Relaxed structures: In0.6875Al0.3125P/In0.5Al0.5P on In0.25Ga0.75As(001)

Each layer is strained to the substrate's lattice, and an alloy is one quasirandom cell.

A superlattice of the two layers (Al18In30P48), relaxed in r2SCAN:
96
Lattice="8.1459 0 0 0 8.1459 0 0 0 33.8939" pbc="T T T"
In 4.084 4.091 0.693
In 8.134 4.091 0.658
Al 4.087 8.133 0.688
In 8.135 8.13 0.712
P 5.991 0.01 2.106
P 2.028 4.088 2.142
P 2.156 8.129 2.087
P 6.118 4.061 2.16
In 2.075 2.033 3.614
In 6.073 2.033 3.649
In 2.077 6.113 3.64
In 6.074 6.113 3.605
P 0.009 2.028 5.085
P 8.13 6.122 5.054
P 4.065 2.14 5.201
P 4.096 6.005 5.171
Al 4.089 4.091 6.571
In 8.124 4.091 6.567
In 4.094 8.131 6.558
In 8.122 8.132 6.563
P 2.146 4.178 7.938
P 5.994 4.073 8.027
P 2.036 8.044 8.002
P 6.107 0.002 8.092
In 2.073 2.044 9.334
Al 6.074 2.038 9.338
Al 2.069 6.107 9.331
Al 6.077 6.11 9.335
P 8.044 2.057 10.638
P 0.002 6.088 10.551
P 4.073 6.213 10.667
P 4.178 1.933 10.756
In 4.088 4.093 12.089
In 8.128 4.095 12.12
Al 4.09 8.127 12.115
In 8.13 8.125 12.082
P 2.133 0.007 13.48
P 6.014 8.124 13.51
P 2.051 4.063 13.566
P 6.092 4.09 13.598
In 6.074 2.018 15.029
In 2.074 6.124 15.017
In 2.075 2.02 15.055
In 6.073 6.125 15.063
P 8.132 2.106 16.504
P 0.011 6.037 16.483
P 4.092 2.022 16.618
P 4.061 6.121 16.598
Al 4.083 4.084 17.848
Al 8.132 4.085 17.821
Al 4.085 8.131 17.887
In 8.129 8.132 17.909
P 2.031 4.068 19.073
P 6.111 4.166 19.145
P 2.153 0.004 19.227
P 5.988 8.054 19.296
In 6.074 2.08 20.636
In 2.074 6.062 20.642
Al 6.077 6.067 20.602
In 2.076 2.083 20.653
P 8.029 6.103 21.946
P 8.143 2.034 22.079
P 4.199 5.987 22.064
P 4.08 2.143 22.198
Al 4.109 4.105 23.509
In 8.104 4.11 23.51
In 4.112 8.102 23.512
In 8.104 8.101 23.51
P 2.144 4.19 24.833
P 5.994 4.075 24.955
P 2.034 8.036 24.962
P 6.11 8.145 25.082
In 2.074 2.081 26.277
Al 6.078 2.076 26.286
Al 2.069 6.07 26.267
Al 6.079 6.071 26.277
P -0.001 5.972 27.49
P 8.037 2.165 27.609
P 4.075 6.098 27.602
P 4.19 2.045 27.72
Al 4.108 8.11 28.923
In 8.105 8.106 28.887
Al 4.105 4.108 28.952
Al 8.109 4.109 28.966
P 2.048 4.08 30.175
P 2.13 8.144 30.194
P 6.091 4.195 30.306
P 6.01 8.027 30.329
In 2.077 2.033 31.681
In 6.072 2.032 31.693
In 2.075 6.118 31.697
Al 6.075 6.119 31.731
P 8.054 6.126 33.044
P 0.007 2.024 33.117
P 4.069 1.942 33.237
P 4.169 6.205 33.164
